Relaxed structures from a DFT study of one Hf atom on free-standing pristine monolayer InSe

They can include metastable forms and reference structures, such as a clean host or a free molecule. Learned potentials proposed many of the starting structures, and made any amorphous part.

A slab (HfIn32Se32, net moment 2 μB), relaxed in r2SCAN+rVV10:
65
Lattice="16.0297 0 0 -8.0149 13.8821 0 0 0 19" pbc="T T F"
Se 2.382 1.019 6.446
Se 8.321 11.306 6.449
Se 6.116 1.115 6.842
Se 10.106 8.024 6.842
Se -3.737 11.41 6.768
Se 4.045 4.631 6.907
Se 6.024 8.059 6.905
Se 13.651 1.372 7.009
Se 0.103 4.465 6.989
Se 8.056 4.601 6.96
Se -1.87 7.931 6.988
Se 2.074 8.055 7
Se 0.209 11.532 6.986
Se 4.197 11.557 6.989
Se 9.965 1.129 7.051
Se 12.017 4.684 7.052
In -5.828 12.618 7.82
In 0.417 1.93 7.906
In 6.549 12.554 7.907
In 4.094 2.253 8.055
In -3.904 9.153 8.135
In 8.108 9.204 8.055
In -1.866 12.682 8.134
In 2.042 5.72 8.243
In 6.042 5.764 8.201
In 0.066 9.214 8.247
In 4.08 9.249 8.243
In 7.961 2.305 8.269
In -1.875 5.62 8.325
In 9.997 5.831 8.269
In 2.207 12.692 8.324
In 11.719 2.486 8.392
Hf 14.292 1.003 9.434
In -6.21 12.838 10.603
In 3.942 2.32 10.849
In 7.974 9.304 10.849
In -4.071 9.315 10.909
In -2.089 12.746 10.908
In 7.938 2.329 11.048
In -0.153 2.802 11.019
In 1.977 5.824 11.039
In 6.001 5.789 10.982
In 9.965 5.841 11.049
In -0.042 9.277 11.03
In 3.959 9.254 11.039
In 5.506 12.615 11.017
In -2 5.859 11.111
In 1.938 12.681 11.109
In 11.929 2.365 11.221
Se 1.846 1.228 11.975
Se -4.225 11.692 12.025
Se 7.87 11.667 11.97
Se 5.888 1.159 12.216
Se 3.997 4.59 12.212
Se 6.036 8.122 12.214
Se 9.953 8.201 12.218
Se 13.99 1.177 12.315
Se 7.978 4.646 12.315
Se 1.97 8.116 12.317
Se -2.101 8.21 12.293
Se -0.148 11.594 12.293
Se 9.911 1.145 12.363
Se 11.975 4.723 12.363
Se 0.01 4.885 12.554
Se 3.787 11.428 12.552

A slab (HfIn32Se32, net moment 2 μB), relaxed in r2SCAN+rVV10:
65
Lattice="16.0297 0 0 -8.0149 13.8821 0 0 0 19" pbc="T T F"
Se -0.006 5.034 6.318
Se 3.659 11.388 6.317
Se 9.813 1.161 6.472
Se 13.928 1.223 6.539
Se 11.924 4.816 6.473
Se 1.979 8.124 6.613
Se -2.112 8.265 6.636
Se -0.192 11.593 6.636
Se 7.949 4.675 6.669
Se 5.792 1.181 6.83
Se 3.96 4.545 6.827
Se 6.068 8.195 6.829
Se 9.897 8.288 6.832
Se -4.139 11.653 6.915
Se 1.692 1.052 7.19
Se 7.958 11.905 7.192
In 11.839 2.428 7.611
In -2.075 5.919 7.78
In 1.858 12.734 7.781
In 7.914 2.336 7.912
In -0.373 3.065 7.926
In 1.952 5.857 7.925
In 9.957 5.873 7.913
In -0.028 9.28 7.91
In 3.928 9.281 7.925
In 5.182 12.687 7.925
In 5.981 5.81 8.008
In -4.053 9.299 8.098
In -2.058 12.757 8.097
In 3.817 2.287 8.243
In 7.953 9.447 8.246
In -5.877 12.659 8.569
Hf 15.392 0.376 8.764
In 11.848 2.422 10.374
In -1.886 5.627 10.577
In 2.204 12.714 10.578
In 8.057 2.279 10.698
In 2.046 5.743 10.722
In 10.077 5.776 10.699
In 0.087 9.211 10.694
In 4.071 9.25 10.722
In 0.615 2.061 10.812
In 6.067 5.759 10.784
In 6.542 12.332 10.813
In -3.886 9.177 10.876
In -1.871 12.672 10.875
Se 14.04 1.157 11.022
In 4.06 2.2 11.046
In 8.148 9.278 11.047
In -5.852 12.641 11.41
Se 10.12 1.129 11.868
Se 0.088 4.465 11.911
Se 12.105 4.565 11.869
Se -1.839 7.916 11.949
Se 0.245 11.528 11.948
Se 4.197 11.585 11.911
Se 8.098 4.587 11.993
Se 2.075 8.065 11.981
Se 6.188 1.114 12.137
Se 4.045 4.644 12.063
Se 10.152 7.979 12.138
Se 6.023 8.068 12.062
Se -3.692 11.394 12.299
Se 2.333 1.052 12.683
Se 8.275 11.349 12.682

A slab (HfIn32Se32, net moment 2 μB), relaxed in r2SCAN+rVV10:
65
Lattice="16.0297 0 0 -8.0149 13.8821 0 0 0 19" pbc="T T F"
Se -0.035 5.045 6.426
Se 1.857 8.034 6.545
Se 3.808 11.44 6.565
Se -2.092 8.193 6.699
Se -0.036 11.617 6.735
Se 9.961 1.222 6.845
Se 12.039 4.526 6.84
Se 3.994 4.581 6.794
Se 8.011 4.638 6.761
Se 6.027 8.137 6.754
Se 10.011 8.141 6.792
Se -3.921 11.584 6.829
Se 5.911 1.19 6.879
Se 13.578 0.592 6.995
Se 1.884 1.067 7.137
Se 8.244 11.822 7.073
In -0.334 2.919 7.75
In 3.81 9.149 7.87
In 1.996 5.847 7.973
In 6.012 5.811 8.021
In 10.014 5.793 8.035
In -2.055 5.916 7.981
In -0.021 9.275 7.952
In 2.021 12.71 7.981
In 7.949 2.354 8.098
In -4.024 9.27 8.109
In 8.002 9.282 8.127
In -1.934 12.749 8.135
In 3.965 2.358 8.241
In 11.924 2.269 8.279
Hf 15.577 0.234 8.384
In -5.621 12.643 8.43
In 5.701 11.529 8.542
In 0.056 9.265 10.748
In 4.048 9.342 10.667
In -1.953 5.757 10.77
In 2.007 5.806 10.768
In 6.027 5.826 10.808
In 10.024 5.83 10.827
In 2.082 12.777 10.771
In -0.024 1.971 10.872
In 8.012 2.359 10.879
In -3.953 9.248 10.901
In 8.044 9.34 10.904
In -1.921 12.735 10.925
In 3.993 2.322 11.022
In 6.309 13.084 10.988
In 12.08 2.321 11.076
In -5.858 12.741 11.226
Se 0.041 4.496 11.906
Se 4.156 11.672 11.939
Se 2.054 8.132 12.012
Se 5.983 8.162 12.032
Se 4.011 4.721 12.108
Se 8.02 4.69 12.121
Se 12.045 4.74 12.115
Se -1.902 8.063 12.058
Se 10.049 8.116 12.144
Se 0.126 11.55 12.073
Se 6.054 1.172 12.198
Se 9.975 1.153 12.153
Se -3.81 11.492 12.296
Se 8.098 11.566 12.307
Se 2.083 1.185 12.412
Se 13.965 1.339 12.574
